Relaxed structures: F-43m ScAuSn(110) on Fm-3m BaO(100)

3 cells of ScAuSn(110) on 6 of BaO(100), with [1-1-2] along [011]; the film is strained by +4.8% and −1.2% in the plane and −1.0% along its normal. The learned potential PET-MAD placed the film on the substrate, for up to three pairs of terminations. DFT then relaxed up to 6 Å on each side of the interface, with the rest of the substrate held and the rest of the film rigid, and the same atoms of each slab alone.

The interface (30 Au, 42 Ba, 42 O, 30 Sc and 30 Sn atoms), relaxed in r2SCAN+rVV10:
174
Lattice="7.8013 0 0 0 11.702 0 0 0 53.76" pbc="T T F"
Ba -0.001 3.9 6.688
Ba 3.9 3.9 6.688
Ba -0.001 7.8 6.688
Ba 3.9 7.8 6.688
Ba -0.001 11.701 6.688
Ba 3.9 11.701 6.688
O 1.946 1.942 6.827
O 5.846 1.942 6.827
O 1.946 5.843 6.827
O 5.846 5.843 6.827
O 1.946 9.743 6.827
O 5.846 9.743 6.827
O 3.893 0.004 9.36
O 7.794 0.004 9.36
Ba 1.953 1.954 9.418
Ba 5.854 1.954 9.418
O 3.893 3.905 9.36
O 7.794 3.905 9.36
Ba 1.953 5.855 9.418
Ba 5.854 5.855 9.418
O 3.893 7.806 9.36
O 7.794 7.806 9.36
Ba 1.953 9.755 9.418
Ba 5.854 9.755 9.418
Ba 0 0 12.198
Ba 3.901 0 12.198
O 1.95 1.95 12.198
O 5.851 1.95 12.198
Ba 0 3.901 12.198
Ba 3.901 3.901 12.198
O 1.95 5.851 12.198
O 5.851 5.851 12.198
Ba 0 7.801 12.198
Ba 3.901 7.801 12.198
O 1.95 9.752 12.198
O 5.851 9.752 12.198
O 0 0 14.957
O 3.901 0 14.957
Ba 1.95 1.95 14.957
Ba 5.851 1.95 14.957
O 0 3.901 14.957
O 3.901 3.901 14.957
Ba 1.95 5.851 14.957
Ba 5.851 5.851 14.957
O 0 7.801 14.957
O 3.901 7.801 14.957
Ba 1.95 9.752 14.957
Ba 5.851 9.752 14.957
Ba 0 0 17.715
Ba 3.901 0 17.715
O 1.95 1.95 17.715
O 5.851 1.95 17.715
Ba 0 3.901 17.715
Ba 3.901 3.901 17.715
O 1.95 5.851 17.715
O 5.851 5.851 17.715
Ba 0 7.801 17.715
Ba 3.901 7.801 17.715
O 1.95 9.752 17.715
O 5.851 9.752 17.715
O 0.155 3.934 20.418
Ba 1.902 5.869 20.426
O 7.737 7.792 20.42
Ba 5.835 9.769 20.4
Ba 2.024 1.985 20.49
Ba 5.984 1.982 20.479
O 3.832 3.979 20.524
Ba 5.842 5.85 20.479
Ba 1.924 9.778 20.49
O 7.744 11.637 20.515
O 4.011 11.662 20.556
O 3.887 7.825 20.739
O 6.163 5.608 22.946
O 1.546 9.475 22.946
O 2.017 1.854 23.029
O 6.042 1.872 22.988
Ba 0.249 0.031 23.347
Ba 4.183 3.924 23.284
Ba 7.334 7.864 23.344
Ba 4.091 0.282 23.366
Ba 0.103 3.848 23.52
Ba 3.431 7.971 23.475
O 2.374 5.603 24.344
O 5.43 9.58 24.267
Sc 2.613 5.614 26.231
Sc 5.375 9.558 26.193
Sn 5.55 3.661 26.496
Au 2.862 2.718 26.611
Au 5.299 6.585 26.579
Sn 2.754 11.484 26.561
Sn 0.101 7.665 26.685
Au 0.143 10.538 26.703
Sc 0.279 1.645 26.888
Sc 4.038 1.679 28.792
Sn 1.459 3.774 28.798
Sc 6.621 5.574 28.777
Au 1.457 6.578 28.842
Sn 4.022 7.633 28.757
Sc 1.469 9.45 28.829
Au 4.04 10.464 28.833
Sn 6.56 11.498 28.85
Au 6.639 2.701 28.893
Sc 0.139 1.685 31.065
Au 2.741 2.694 31.065
Sn 5.343 3.703 31.065
Sc 2.739 5.586 31.065
Au 5.341 6.595 31.065
Sn 0.142 7.603 31.065
Sc 5.339 9.487 31.065
Au 0.14 10.496 31.065
Sn 2.742 11.504 31.065
Sc 4.039 1.685 33.323
Au 6.642 2.694 33.323
Sn 1.442 3.703 33.324
Sc 6.64 5.586 33.323
Au 1.441 6.595 33.323
Sn 4.043 7.603 33.324
Sc 1.439 9.487 33.323
Au 4.041 10.496 33.323
Sn 6.643 11.504 33.324
Sc 0.139 1.685 35.581
Au 2.741 2.694 35.581
Sn 5.343 3.703 35.582
Sc 2.739 5.586 35.581
Au 5.341 6.595 35.581
Sn 0.142 7.603 35.582
Sc 5.339 9.487 35.581
Au 0.14 10.496 35.581
Sn 2.742 11.504 35.582
Sc 4.039 1.685 37.84
Au 6.642 2.694 37.84
Sn 1.442 3.703 37.84
Sc 6.64 5.586 37.84
Au 1.441 6.595 37.84
Sn 4.043 7.603 37.84
Sc 1.439 9.487 37.84
Au 4.041 10.496 37.84
Sn 6.643 11.504 37.84
Sc 0.139 1.685 40.098
Au 2.741 2.694 40.098
Sn 5.343 3.703 40.099
Sc 2.739 5.586 40.098
Au 5.341 6.595 40.098
Sn 0.142 7.603 40.099
Sc 5.339 9.487 40.098
Au 0.14 10.496 40.098
Sn 2.742 11.504 40.099
Sc 4.039 1.685 42.357
Au 6.642 2.694 42.356
Sn 1.442 3.703 42.357
Sc 6.64 5.586 42.357
Au 1.441 6.595 42.356
Sn 4.043 7.603 42.357
Sc 1.439 9.487 42.357
Au 4.041 10.496 42.356
Sn 6.643 11.504 42.357
Sc 0.142 1.665 44.623
Au 2.715 2.717 44.603
Sn 5.333 3.727 44.621
Sc 2.742 5.566 44.623
Au 5.316 6.617 44.603
Sn 0.132 7.628 44.621
Sc 5.343 9.466 44.623
Au 0.115 10.518 44.603
Sn 2.733 11.528 44.621
Sc 4.129 1.667 46.739
Sc 6.729 5.567 46.739
Sc 1.529 9.468 46.739
Au 6.768 2.664 46.807
Au 1.567 6.564 46.807
Au 4.167 10.465 46.807
Sn 1.57 3.703 47.087
Sn 4.171 7.604 47.087
Sn 6.771 11.504 47.087

The strained slab of F-43m ScAuSn(110) alone (30 Au, 30 Sc and 30 Sn atoms), relaxed in r2SCAN+rVV10:
90
Lattice="7.8013 0 0 0 11.702 0 0 0 34.56" pbc="T T F"
Sn 5.567 3.715 6.931
Sn 0.366 7.616 6.931
Sn 2.966 11.517 6.931
Sc 0.31 1.716 7.251
Au 2.94 2.749 7.261
Sc 2.91 5.617 7.251
Au 5.54 6.649 7.261
Sc 5.511 9.517 7.251
Au 0.34 10.55 7.261
Sc 4.093 1.666 9.383
Au 6.692 2.701 9.398
Sn 1.481 3.744 9.375
Sc 6.693 5.566 9.383
Au 1.491 6.602 9.398
Sn 4.081 7.644 9.375
Sc 1.492 9.467 9.383
Au 4.092 10.502 9.398
Sn 6.682 11.545 9.375
Sc 0.179 1.7 11.634
Au 2.782 2.708 11.634
Sn 5.384 3.717 11.634
Sc 2.78 5.6 11.634
Au 5.382 6.609 11.634
Sn 0.183 7.617 11.634
Sc 5.38 9.501 11.634
Au 0.181 10.51 11.634
Sn 2.783 11.518 11.634
Sc 4.08 1.7 13.892
Au 6.683 2.708 13.892
Sn 1.483 3.717 13.893
Sc 6.681 5.6 13.892
Au 1.482 6.609 13.892
Sn 4.083 7.617 13.893
Sc 1.48 9.501 13.892
Au 4.082 10.51 13.892
Sn 6.684 11.518 13.893
Sc 0.179 1.7 16.151
Au 2.782 2.708 16.151
Sn 5.384 3.717 16.151
Sc 2.78 5.6 16.151
Au 5.382 6.609 16.151
Sn 0.183 7.617 16.151
Sc 5.38 9.501 16.151
Au 0.181 10.51 16.151
Sn 2.783 11.518 16.151
Sc 4.08 1.7 18.409
Au 6.683 2.708 18.409
Sn 1.483 3.717 18.41
Sc 6.681 5.6 18.409
Au 1.482 6.609 18.409
Sn 4.083 7.617 18.41
Sc 1.48 9.501 18.409
Au 4.082 10.51 18.409
Sn 6.684 11.518 18.41
Sc 0.179 1.7 20.667
Au 2.782 2.708 20.667
Sn 5.384 3.717 20.668
Sc 2.78 5.6 20.667
Au 5.382 6.609 20.667
Sn 0.183 7.617 20.668
Sc 5.38 9.501 20.667
Au 0.181 10.51 20.667
Sn 2.783 11.518 20.668
Sc 4.08 1.7 22.926
Au 6.683 2.708 22.926
Sn 1.483 3.717 22.926
Sc 6.681 5.6 22.926
Au 1.482 6.609 22.926
Sn 4.083 7.617 22.926
Sc 1.48 9.501 22.926
Au 4.082 10.51 22.926
Sn 6.684 11.518 22.926
Sc 0.183 1.679 25.192
Au 2.756 2.731 25.173
Sn 5.374 3.741 25.191
Sc 2.783 5.58 25.192
Au 5.357 6.632 25.173
Sn 0.173 7.642 25.191
Sc 5.384 9.481 25.192
Au 0.156 10.532 25.173
Sn 2.774 11.542 25.191
Sc 4.17 1.681 27.309
Sc 6.77 5.582 27.309
Sc 1.57 9.482 27.309
Au 6.809 2.678 27.376
Au 1.608 6.579 27.376
Au 4.208 10.479 27.376
Sn 1.611 3.717 27.656
Sn 4.212 7.618 27.656
Sn 6.812 11.518 27.656
